Relaxed structures from a DFT study of an O vacancy near the interface of SiO2 on the polar faces of 4H-SiC

They can include metastable forms and reference structures, such as a clean host or a free molecule. Learned potentials proposed many of the starting structures, and made any amorphous part.

A periodic cell (C91H8O62Si120, charge +1, net moment 1 μB), relaxed in r2SCAN:
281
Lattice="11.0972 0 0 -0.4268 11.089 0 -0.8096 0.6209 25.9901" pbc="T T T"
C 4.059 4.642 0.495
C 3.17 7.631 0.615
C 7.962 1.049 0.731
C 4.931 1.64 0.651
C 0.971 5.303 0.717
C 6.159 6.87 0.696
C 8.275 9.038 0.692
C 10.851 0.12 0.756
C 1.885 2.39 0.755
C 10.013 3.056 0.78
C 7.031 3.895 0.773
C 9.191 6.072 0.792
C 0.185 8.298 0.795
C 5.303 9.825 0.775
C 2.319 10.568 0.75
Si 3.624 2.908 1.229
Si 2.756 5.864 1.164
Si 6.591 2.183 1.347
Si 5.734 5.138 1.287
Si 7.853 7.335 1.341
Si 4.875 8.094 1.324
Si 1.898 8.828 1.334
Si 7.03 10.331 1.265
Si 1.458 0.669 1.373
Si 0.602 3.584 1.381
Si 8.736 4.324 1.38
Si -0.224 6.599 1.43
Si 9.981 9.511 1.369
Si 4.031 11.051 1.358
Si 9.633 1.372 1.492
C 2.748 5.852 3.123
C 6.593 2.159 3.235
C 3.618 2.908 3.161
C 5.726 5.12 3.191
C 7.876 7.327 3.227
C 4.876 8.081 3.212
C 1.904 8.815 3.227
C 7.033 10.321 3.188
C 4.033 11.044 3.24
C 1.467 0.678 3.257
C 9.6 1.397 3.329
C 0.616 3.618 3.261
C 8.734 4.367 3.256
C -0.222 6.58 3.282
C 9.999 9.53 3.254
Si 5.306 3.397 3.842
Si 2.338 4.136 3.821
Si 4.445 6.352 3.822
Si 1.496 7.084 3.85
Si 6.588 8.582 3.834
Si 6.167 0.439 3.862
Si 3.181 1.189 3.856
Si 0.207 1.905 3.921
Si 8.296 2.643 3.889
Si 10.441 4.854 3.89
Si 7.434 5.604 3.852
Si 9.579 7.817 3.887
Si 3.603 9.317 3.865
Si 0.616 10.037 3.878
Si 8.723 10.761 3.898
C 5.309 3.392 5.745
C 2.339 4.136 5.736
C 7.438 5.608 5.746
C 4.45 6.355 5.729
C 1.489 7.085 5.748
C 6.586 8.577 5.736
C 6.166 0.428 5.756
C 3.18 1.184 5.761
C 0.197 1.908 5.797
C 8.293 2.643 5.772
C 10.438 4.861 5.771
C 9.581 7.819 5.771
C 3.603 9.315 5.761
C 0.617 10.041 5.776
C 8.72 10.766 5.781
Si 1.478 0.679 6.409
Si 9.575 1.407 6.394
Si 6.582 2.148 6.384
Si 3.609 2.903 6.392
Si 0.636 3.64 6.387
Si 8.724 4.373 6.378
Si 5.726 5.122 6.366
Si 2.759 5.855 6.387
Si -0.22 6.59 6.377
Si 7.861 7.339 6.369
Si 4.881 8.078 6.377
Si 1.904 8.809 6.395
Si 10.007 9.543 6.406
Si 7.012 10.289 6.402
Si 4.033 11.037 6.397
C 7.855 7.35 8.246
C 1.472 0.686 8.3
C 9.569 1.407 8.268
C 6.574 2.142 8.269
C 3.607 2.901 8.293
C 0.637 3.644 8.267
C 8.723 4.374 8.257
C 5.72 5.128 8.251
C 2.752 5.858 8.286
C -0.22 6.598 8.254
C 4.88 8.081 8.273
C 1.899 8.813 8.287
C 10.002 9.552 8.292
C 7.006 10.296 8.296
C 4.028 11.037 8.295
Si 9.156 6.13 8.841
Si 7.867 0.932 8.934
Si 1.904 2.416 8.938
Si 10.032 3.122 8.866
Si 6.986 3.872 8.852
Si 4.027 4.623 8.93
Si 1.047 5.362 8.924
Si 6.158 6.847 8.902
Si 3.182 7.581 8.929
Si 0.191 8.317 8.915
Si 8.288 9.063 8.922
Si 5.303 9.8 8.938
Si 2.326 10.538 8.93
Si -0.67 11.282 8.924
Si 4.877 1.666 8.955
C 10.041 3.113 10.728
C 6.973 3.865 10.704
C 9.149 6.14 10.689
C 7.867 0.942 10.846
C 1.898 2.429 10.844
C 4.028 4.628 10.836
C 1.041 5.362 10.832
C 6.155 6.849 10.798
C 3.182 7.587 10.834
C 0.181 8.315 10.805
C 8.28 9.069 10.82
C 5.298 9.805 10.843
C 2.317 10.543 10.818
C -0.678 11.295 10.815
C 4.87 1.668 10.884
Si 8.717 4.377 11.124
Si 1.461 0.697 11.433
Si 5.759 5.113 11.411
Si -0.271 6.582 11.419
Si 7.867 7.322 11.414
Si 1.883 8.82 11.44
Si 9.999 9.565 11.422
Si 9.574 1.447 11.48
Si 6.593 2.183 11.483
Si 3.591 2.921 11.522
Si 0.592 3.643 11.479
Si 2.752 5.865 11.475
Si 4.889 8.083 11.485
Si 7.001 10.306 11.481
Si 4.009 11.018 11.507
C 8.728 4.355 12.848
C 1.466 0.698 13.289
C 5.805 5.1 13.288
C -0.299 6.553 13.317
C 7.887 7.293 13.308
C 1.863 8.815 13.312
C 10.001 9.58 13.289
C 6.605 2.197 13.418
C 0.555 3.646 13.428
C 2.773 5.878 13.378
C 4.907 8.078 13.421
C 6.994 10.312 13.38
C 4 10.998 13.427
C 9.572 1.473 13.455
C 3.574 2.938 13.481
Si 7.624 5.46 13.826
Si 8.341 2.901 13.915
Si 10.182 4.814 13.879
Si 4.544 6.324 13.942
Si 1.406 7.092 13.92
Si 9.582 7.837 13.877
Si 0.603 10.066 13.912
Si 6.129 0.463 14.043
Si 3.15 1.168 13.996
Si 0.214 1.896 14.019
Si 5.335 3.438 13.995
Si 6.646 8.55 14
Si 8.713 10.8 13.967
Si 2.24 4.213 14.064
Si 3.539 9.232 14.06
C 8.706 4.432 15.174
H 1.239 7.161 15.365
O 9.524 7.967 15.506
O 2.948 1.057 15.634
O 5.493 3.66 15.625
O 4.799 6.209 15.566
O 6.974 8.587 15.63
O 0.662 10.235 15.556
O 8.728 10.539 15.595
O 5.902 0.537 15.655
O 0.422 1.685 15.676
O 2.003 4.479 15.678
O 3.308 8.943 15.671
Si 8.475 9.029 16.167
Si 1.515 0.566 16.253
H 8.685 4.474 16.26
Si 5.199 4.97 16.544
H 10.368 1.743 17.084
Si 2.397 5.135 17.119
O 2.386 6.752 17.105
Si 3.054 8.235 17.13
Si 6.048 0.839 17.253
O 7.382 1.771 17.334
O 3.896 4.629 17.43
O 6.306 5.324 17.658
O 8.742 8.972 17.731
O 1.641 0.428 17.85
O 4.514 8.122 17.796
O 9.961 1.467 17.917
O 5.887 10.434 17.901
O 2.084 9.12 18.077
O 1.526 4.527 18.334
Si 8.574 2.129 18.366
O 8.74 3.752 18.452
O 8.939 6.47 18.689
Si 5.517 9.04 18.66
Si 4.689 2.098 18.904
Si 8.372 7.973 18.948
O 6.761 8.079 19.04
Si 1.455 10.326 18.958
O 3.122 2.553 19.132
Si 5.943 4.957 19.244
O 5.606 3.378 19.261
Si 8.751 5.037 19.444
Si 1.992 3.611 19.609
O 0.033 10.004 19.638
O 8.161 1.448 19.777
H 4.874 5.788 19.785
O 4.776 9.433 20.033
O 5.038 1.041 20.082
O 7.286 5.147 20.135
O 0.648 2.887 20.176
O 2.475 10.675 20.189
O 9.036 8.547 20.292
O 9.905 4.796 20.544
Si 4.047 10.732 20.636
O 2.514 4.577 20.846
Si 10.079 9.661 20.817
Si -0.426 3.534 21.226
Si 8.687 1.156 21.268
O 9.231 10.944 21.32
O 9.594 2.437 21.694
O 1.097 6.66 21.711
Si 1.708 5.204 22.118
O -0.205 8.992 22.053
O 7.367 0.968 22.218
O 4.508 10.751 22.189
O 0.468 4.176 22.44
Si 0.238 7.599 22.716
Si 5.633 11.547 23.052
O 10.005 6.761 23.173
O 2.56 5.489 23.472
O 5.244 1.572 23.863
O 1.176 7.887 24.015
O 8.832 4.467 24.102
O 4.14 3.703 24.238
O 9.765 2.041 24.311
O 5.091 5.997 24.311
O 3.953 8.198 24.265
O 6.7 8.236 24.288
O 2.382 10.116 24.326
O 8.714 10.382 24.332
O 6.158 10.634 24.27
O 0.003 11.249 24.328
O 2.632 1.59 24.366
Si 9.608 5.876 24.452
Si 3.689 5.179 24.589
Si 2.449 8.56 24.747
Si 4.085 2.207 24.755
Si 5.331 7.519 24.814
Si 7.319 9.676 24.821
Si 1.503 11.326 24.893
Si 9.635 11.635 24.877
Si 8.8 3.127 25.039
O 7.45 2.14 25.329
O -0.083 5.67 25.287
O 8.585 6.781 25.346
H 0.993 3.024 25.65
H 6.251 4.5 25.668
H -0.645 8.87 25.689
H 4.464 10.458 25.672

A periodic cell (C91H8O62Si120, charge +2), relaxed in HSE06:
281
Lattice="11.0972 0 0 -0.4268 11.089 0 -0.8096 0.6209 25.9901" pbc="T T T"
C 4.061 4.636 0.522
C 3.171 7.629 0.643
C 7.964 1.049 0.738
C 4.933 1.64 0.654
C 0.969 5.305 0.733
C 6.152 6.865 0.715
C 8.261 9.043 0.688
C 10.849 0.118 0.777
C 1.886 2.384 0.771
C 10.011 3.059 0.803
C 7.032 3.894 0.79
C 9.179 6.072 0.821
C 0.178 8.293 0.812
C 5.308 9.822 0.784
C 2.317 10.562 0.765
Si 3.624 2.9 1.248
Si 2.75 5.855 1.184
Si 5.738 5.132 1.31
Si 4.877 8.091 1.344
Si 7.032 10.332 1.285
Si 1.459 0.664 1.39
Si 6.598 2.179 1.358
Si 0.607 3.583 1.397
Si 8.734 4.324 1.408
Si -0.229 6.588 1.447
Si 7.85 7.33 1.352
Si 1.891 8.821 1.353
Si 9.975 9.503 1.379
Si 4.033 11.045 1.367
Si 9.631 1.369 1.509
C 2.748 5.843 3.132
C 6.593 2.151 3.242
C 3.619 2.898 3.171
C 5.726 5.112 3.205
C 7.873 7.323 3.236
C 4.876 8.074 3.225
C 1.902 8.806 3.239
C 7.032 10.313 3.199
C 4.033 11.036 3.245
C 1.467 0.667 3.268
C 9.6 1.389 3.342
C 0.618 3.61 3.273
C 8.734 4.357 3.276
C -0.224 6.572 3.299
C 9.994 9.521 3.261
Si 5.308 3.386 3.846
Si 2.34 4.126 3.825
Si 4.445 6.342 3.826
Si 6.589 8.572 3.838
Si 6.168 0.429 3.863
Si 3.183 1.178 3.859
Si 0.209 1.895 3.925
Si 8.296 2.633 3.895
Si 10.444 4.844 3.898
Si 7.436 5.597 3.857
Si 1.495 7.072 3.854
Si 9.579 7.805 3.89
Si 3.603 9.307 3.867
Si 0.615 10.025 3.881
Si 8.724 10.75 3.902
C 5.31 3.377 5.747
C 2.341 4.123 5.737
C 7.44 5.594 5.749
C 4.45 6.341 5.73
C 6.587 8.563 5.738
C 6.166 0.414 5.756
C 3.181 1.17 5.763
C 0.199 1.894 5.8
C 8.294 2.628 5.776
C 10.441 4.848 5.777
C 1.492 7.071 5.751
C 9.582 7.806 5.774
C 3.603 9.302 5.763
C 0.618 10.027 5.777
C 8.721 10.752 5.783
Si 1.479 0.665 6.4
Si 9.577 1.392 6.382
Si 6.582 2.134 6.373
Si 3.61 2.89 6.382
Si 0.638 3.626 6.378
Si 8.725 4.358 6.369
Si 5.726 5.108 6.354
Si 2.76 5.841 6.379
Si -0.217 6.578 6.368
Si 7.861 7.325 6.357
Si 4.881 8.064 6.365
Si 1.903 8.796 6.387
Si 10.008 9.529 6.395
Si 7.011 10.274 6.39
Si 4.033 11.023 6.386
C 5.723 5.107 8.242
C 7.859 7.327 8.237
C 1.476 0.666 8.297
C 9.575 1.386 8.26
C 6.578 2.121 8.26
C 3.61 2.881 8.286
C 0.642 3.624 8.262
C 8.729 4.352 8.253
C 2.756 5.837 8.281
C -0.213 6.581 8.251
C 4.881 8.059 8.265
C 1.901 8.794 8.285
C 10.009 9.534 8.285
C 7.011 10.274 8.288
C 4.03 11.016 8.288
Si 10.038 3.101 8.842
Si 6.988 3.854 8.825
Si 9.161 6.109 8.815
Si 7.871 0.913 8.903
Si 4.879 1.647 8.928
Si 1.907 2.397 8.919
Si 4.031 4.604 8.909
Si 1.05 5.342 8.903
Si 6.16 6.825 8.877
Si 3.183 7.561 8.908
Si 0.192 8.3 8.9
Si 8.296 9.04 8.888
Si 5.303 9.777 8.909
Si 2.328 10.519 8.911
Si -0.666 11.263 8.902
C 10.05 3.085 10.713
C 6.981 3.842 10.681
C 9.162 6.111 10.668
C 7.874 0.911 10.825
C 1.905 2.404 10.834
C 4.035 4.603 10.823
C 1.047 5.336 10.819
C 6.161 6.819 10.781
C 3.183 7.56 10.821
C 0.182 8.297 10.808
C 8.295 9.034 10.79
C 5.301 9.772 10.822
C 2.323 10.519 10.81
C -0.671 11.271 10.808
C 4.876 1.643 10.864
Si 8.729 4.347 11.08
Si 1.472 0.672 11.407
Si 9.581 1.419 11.435
Si 6.601 2.16 11.427
Si 0.601 3.615 11.449
Si 5.767 5.082 11.379
Si 2.759 5.835 11.443
Si -0.26 6.553 11.385
Si 7.88 7.284 11.36
Si 4.892 8.044 11.444
Si 1.891 8.794 11.415
Si 9.999 9.548 11.391
Si 7.016 10.26 11.4
Si 3.599 2.895 11.488
Si 4.019 10.993 11.463
C 8.739 4.329 12.808
C 1.476 0.672 13.278
C 5.815 5.064 13.272
C -0.286 6.525 13.295
C 7.903 7.25 13.264
C 1.868 8.789 13.299
C 9.99 9.573 13.31
C 7.011 10.239 13.303
C 6.619 2.165 13.364
C 0.557 3.618 13.416
C 2.775 5.846 13.355
C 4.908 8.029 13.398
C 4.022 10.97 13.406
C 9.571 1.447 13.467
C 3.582 2.912 13.461
Si 10.188 4.785 13.839
Si 7.633 5.422 13.778
Si 9.592 7.801 13.805
Si 6.175 0.412 13.894
Si 8.344 2.886 13.867
Si 4.541 6.269 13.914
Si 1.42 7.06 13.896
Si 6.649 8.472 13.916
Si 0.62 10.044 13.891
Si 8.678 10.785 13.872
Si 3.168 1.143 13.957
Si 0.23 1.871 14.003
Si 5.347 3.393 13.952
Si 2.246 4.184 14.03
Si 3.555 9.202 14.016
C 8.709 4.406 15.128
H 1.269 7.122 15.35
O 9.57 7.979 15.444
O 6.266 0.374 15.536
O 0.649 10.212 15.542
O 2.989 1.016 15.601
O 5.522 3.573 15.601
O 4.76 6.102 15.556
O 6.975 8.431 15.575
O 3.341 8.934 15.638
O 0.45 1.654 15.671
O 2.019 4.465 15.662
O 8.367 10.542 15.75
Si 1.558 0.535 16.206
H 8.688 4.445 16.213
Si 8.44 8.846 16.153
Si 5.177 4.859 16.506
Si 6.981 11.262 16.615
Si 2.432 5.115 17.081
O 2.546 6.721 17.107
Si 3.132 8.235 17.088
O 7.84 1.59 17.207
H -0.447 1.894 17.211
O 3.89 4.471 17.432
O 6.255 5.258 17.649
O 4.619 8.227 17.731
O 8.839 8.844 17.684
O 6.497 10.209 17.718
O 1.283 11.48 17.806
O 2.12 9.055 18.048
O 10.289 1.682 18.083
O 1.503 4.614 18.315
Si 8.799 2.152 18.412
O 8.695 3.768 18.534
Si 5.762 8.999 18.534
O 9.078 6.427 18.713
Si 1.521 10.29 18.901
O 6.869 7.92 18.999
Si 8.496 7.913 18.959
Si 5.907 5.247 19.251
O 2.899 2.66 19.436
Si 4.442 2.522 19.474
Si 8.73 5.06 19.514
O 5.061 1.101 19.583
O 5.434 3.689 19.6
Si 1.781 3.846 19.705
H 4.85 6.148 19.683
O 0.141 10.014 19.677
O 8.264 1.454 19.759
O 5.097 9.635 19.846
O 7.251 5.328 20.119
O 2.627 10.661 20.05
O 0.476 3.096 20.229
O 9.107 8.593 20.26
Si 4.187 10.81 20.414
O 9.742 4.862 20.735
Si -0.953 9.695 20.834
O 2.414 4.752 20.894
Si 8.729 1.175 21.287
O 9.281 10.98 21.291
Si -0.527 3.64 21.394
O 9.573 2.46 21.777
O 1.029 6.736 21.786
O 4.569 11.025 21.944
O -0.223 9.045 22.107
O 7.383 1.033 22.176
Si 1.651 5.315 22.236
O 0.437 4.253 22.547
Si 0.182 7.662 22.814
Si 5.655 11.622 23.021
O 9.957 6.813 23.237
O 2.555 5.561 23.533
O 5.237 1.605 23.842
O 8.848 4.459 24.111
O 1.141 7.93 24.082
O 6.131 10.603 24.148
O 4.069 3.705 24.213
O 9.78 2.047 24.342
O 5.087 5.987 24.333
O 3.938 8.18 24.279
O 6.676 8.242 24.301
O 2.392 10.118 24.338
O 8.68 10.42 24.336
O -0.004 11.241 24.349
O 2.636 1.569 24.365
Si 9.583 5.881 24.504
Si 3.688 5.183 24.643
Si 4.07 2.216 24.769
Si 5.32 7.512 24.844
Si 2.45 8.569 24.793
Si 7.292 9.69 24.817
Si 1.499 11.317 24.916
Si 9.633 11.639 24.911
Si 8.807 3.127 25.073
O 7.463 2.129 25.347
O -0.1 5.68 25.309
O 8.533 6.748 25.378
H 0.995 3.013 25.667
H 6.26 4.508 25.686
H -0.648 8.865 25.708
H 4.47 10.451 25.681

A periodic cell (C91H8O62Si120, charge +2), relaxed in HSE06:
281
Lattice="11.0972 0 0 -0.4268 11.089 0 -0.8096 0.6209 25.9901" pbc="T T T"
C 4.052 4.64 0.521
C 3.164 7.636 0.65
C 8.232 9.065 0.639
C 7.957 1.057 0.734
C 4.918 1.648 0.658
C 0.959 5.313 0.733
C 6.139 6.869 0.711
C 10.838 0.127 0.771
C 1.877 2.39 0.772
C 10.003 3.071 0.804
C 7.025 3.9 0.787
C 9.166 6.083 0.821
C 0.165 8.3 0.806
C 5.3 9.83 0.772
C 2.307 10.565 0.763
Si 3.615 2.905 1.249
Si 2.743 5.861 1.182
Si 5.729 5.136 1.306
Si 7.837 7.347 1.329
Si 4.87 8.097 1.34
Si 7.023 10.341 1.278
Si 1.449 0.668 1.385
Si 6.589 2.185 1.351
Si 0.6 3.59 1.396
Si 8.726 4.333 1.406
Si -0.239 6.596 1.444
Si 1.88 8.826 1.352
Si 9.954 9.511 1.354
Si 4.023 11.05 1.36
Si 9.623 1.377 1.506
C 2.745 5.843 3.132
C 6.59 2.15 3.238
C 3.614 2.898 3.172
C 5.722 5.112 3.203
C 7.868 7.329 3.223
C 4.872 8.076 3.223
C 1.896 8.805 3.238
C 9.984 9.521 3.247
C 7.027 10.314 3.194
C 4.029 11.034 3.242
C 1.462 0.667 3.265
C 9.597 1.39 3.34
C 0.615 3.61 3.273
C 8.729 4.358 3.275
C -0.229 6.573 3.297
Si 5.306 3.385 3.842
Si 2.337 4.125 3.825
Si 7.433 5.6 3.848
Si 4.443 6.341 3.822
Si 6.586 8.572 3.832
Si 6.164 0.428 3.858
Si 3.179 1.176 3.855
Si 0.207 1.894 3.921
Si 8.293 2.633 3.891
Si 10.44 4.844 3.894
Si 1.491 7.071 3.852
Si 9.573 7.806 3.881
Si 3.599 9.306 3.864
Si 0.607 10.024 3.872
Si 8.72 10.75 3.894
C 5.312 3.371 5.745
C 2.344 4.116 5.738
C 7.441 5.589 5.745
C 4.452 6.334 5.729
C 6.588 8.556 5.736
C 6.168 0.407 5.754
C 3.183 1.162 5.762
C 0.201 1.888 5.798
C 8.295 2.623 5.774
C 10.443 4.841 5.776
C 1.493 7.064 5.75
C 9.582 7.799 5.769
C 3.605 9.294 5.762
C 0.618 10.02 5.773
C 8.722 10.745 5.779
Si 1.482 0.657 6.396
Si 9.579 1.385 6.376
Si 6.585 2.127 6.369
Si 3.613 2.882 6.38
Si 0.641 3.619 6.375
Si 8.727 4.352 6.364
Si 5.729 5.102 6.351
Si 2.763 5.834 6.377
Si -0.216 6.571 6.364
Si 7.863 7.318 6.354
Si 4.883 8.056 6.363
Si 1.905 8.788 6.383
Si 10.01 9.521 6.39
Si 7.013 10.266 6.386
Si 4.036 11.014 6.383
C 5.73 5.094 8.241
C -0.206 6.569 8.25
C 7.865 7.314 8.237
C 1.485 0.652 8.296
C 9.582 1.374 8.256
C 6.585 2.109 8.259
C 3.618 2.868 8.286
C 0.65 3.612 8.261
C 8.736 4.341 8.251
C 2.764 5.824 8.284
C 4.889 8.044 8.267
C 1.909 8.78 8.285
C 10.016 9.519 8.283
C 7.016 10.26 8.286
C 4.038 11.001 8.288
Si 10.046 3.088 8.838
Si 6.997 3.842 8.822
Si 9.17 6.097 8.814
Si 7.879 0.897 8.896
Si 4.886 1.631 8.925
Si 1.916 2.384 8.916
Si 4.04 4.59 8.909
Si 1.058 5.329 8.902
Si 6.167 6.81 8.878
Si 3.192 7.546 8.909
Si 0.201 8.286 8.898
Si 8.303 9.025 8.884
Si 5.31 9.76 8.91
Si 2.337 10.503 8.91
Si -0.658 11.249 8.896
C 10.064 3.068 10.71
C 6.995 3.825 10.68
C 9.177 6.095 10.67
C 7.887 0.889 10.815
C 1.919 2.385 10.833
C 4.049 4.582 10.828
C 1.06 5.319 10.822
C 6.175 6.797 10.789
C 3.197 7.538 10.827
C 0.197 8.278 10.808
C 8.307 9.013 10.786
C 5.313 9.745 10.83
C 2.337 10.496 10.812
C -0.658 11.252 10.801
C 4.889 1.619 10.864
Si 8.743 4.33 11.077
Si 1.485 0.651 11.399
Si 9.593 1.4 11.423
Si 6.617 2.139 11.412
Si 0.616 3.598 11.447
Si 5.781 5.06 11.386
Si 2.772 5.812 11.445
Si -0.245 6.536 11.391
Si 7.895 7.266 11.363
Si 1.906 8.77 11.42
Si 10.012 9.528 11.383
Si 7.03 10.238 11.396
Si 3.616 2.871 11.484
Si 4.905 8.015 11.459
Si 4.032 10.966 11.469
C 8.759 4.312 12.806
C 1.492 0.647 13.267
C 6.645 2.139 13.337
C 5.835 5.033 13.29
C -0.266 6.506 13.31
C 7.921 7.227 13.269
C 1.888 8.757 13.31
C 10.005 9.549 13.295
C 7.029 10.214 13.298
C 9.586 1.425 13.444
C 0.58 3.598 13.423
C 2.79 5.814 13.362
C 4.925 7.982 13.434
C 4.042 10.937 13.421
C 3.608 2.881 13.465
Si 10.207 4.764 13.842
Si 7.656 5.4 13.783
Si 9.608 7.786 13.813
Si 6.201 0.393 13.883
Si 8.366 2.862 13.853
Si 5.381 3.348 13.944
Si 4.548 6.212 13.943
Si 1.44 7.03 13.913
Si 6.671 8.45 13.926
Si 0.632 10.016 13.873
Si 8.7 10.763 13.863
Si 3.183 1.111 13.956
Si 0.241 1.846 13.981
Si 2.277 4.149 14.029
Si 3.573 9.162 14.041
C 8.73 4.377 15.127
H 1.323 7.067 15.38
O 9.583 7.98 15.448
O 6.33 0.427 15.52
O 0.649 10.18 15.518
O 2.983 0.993 15.596
O 0.441 1.63 15.644
O 5.601 3.468 15.61
O 4.701 5.918 15.599
O 7 8.428 15.581
O 2.115 4.422 15.684
O 3.358 8.85 15.66
O 8.422 10.552 15.713
Si 1.541 0.506 16.179
H 8.714 4.412 16.213
Si 8.46 8.856 16.164
Si 5.218 4.712 16.536
Si 7.067 11.334 16.578
H -0.43 1.981 17.146
Si 2.466 5.042 17.119
Si 3.191 8.216 17.148
O 7.946 1.652 17.169
O 2.786 6.617 17.213
O 3.91 4.071 17.493
O 6.625 10.246 17.642
O 6.148 5.23 17.732
O 8.873 8.859 17.69
O 4.659 8.359 17.802
O 1.226 11.443 17.765
O 10.367 1.887 18.061
O 2.103 9.003 18.054
O 1.468 4.678 18.314
Si 8.852 2.242 18.413
O 8.642 3.843 18.595
Si 5.812 9.172 18.555
O 8.998 6.486 18.767
Si 1.547 10.3 18.878
O 4.888 1.427 19.044
Si 4.22 2.886 18.971
Si 8.493 7.999 19.006
O 6.873 8.084 19.097
O 2.715 2.712 19.404
Si 5.798 5.336 19.358
Si 8.644 5.132 19.583
O 8.342 1.486 19.737
Si 1.668 3.9 19.732
H 4.846 6.395 19.659
O 0.21 10.03 19.727
O 5.198 10.04 19.739
O 5.138 3.898 19.76
O 2.686 10.808 19.908
Si 4.219 11.249 20.127
O 0.322 3.237 20.233
O 7.163 5.386 20.181
O 9.147 8.672 20.284
O 9.626 4.978 20.833
O 2.331 4.816 20.89
Si -0.91 9.765 20.869
Si 8.767 1.245 21.286
O 9.348 11.071 21.304
Si -0.611 3.762 21.454
O 4.572 11.555 21.662
O 9.537 2.549 21.823
O 1.014 6.807 21.809
O 7.433 1.132 22.176
O -0.23 9.11 22.166
Si 1.621 5.377 22.252
O 0.39 4.343 22.587
Si 0.16 7.712 22.845
Si 6.062 0.655 22.905
O 9.937 6.855 23.253
O 2.548 5.592 23.537
O 5.256 1.586 23.923
O 6.079 10.549 23.893
O 8.844 4.474 24.109
O 1.112 7.946 24.124
O 4.043 3.705 24.209
O 5.081 5.984 24.334
O 3.918 8.172 24.279
O 6.655 8.244 24.299
O 2.388 10.123 24.337
O 8.626 10.481 24.309
O 2.621 1.572 24.368
O 9.81 2.08 24.351
O -0.021 11.229 24.355
Si 9.574 5.898 24.504
Si 3.677 5.187 24.638
Si 7.223 9.737 24.733
Si 4.054 2.22 24.773
Si 5.305 7.511 24.839
Si 2.44 8.576 24.801
Si 1.486 11.317 24.912
Si 9.618 11.658 24.902
Si 8.813 3.141 25.071
O 7.485 2.12 25.344
O -0.111 5.687 25.311
O 8.517 6.751 25.38
H 0.988 3.02 25.668
H 6.255 4.515 25.683
H -0.653 8.864 25.703
H 4.464 10.462 25.667
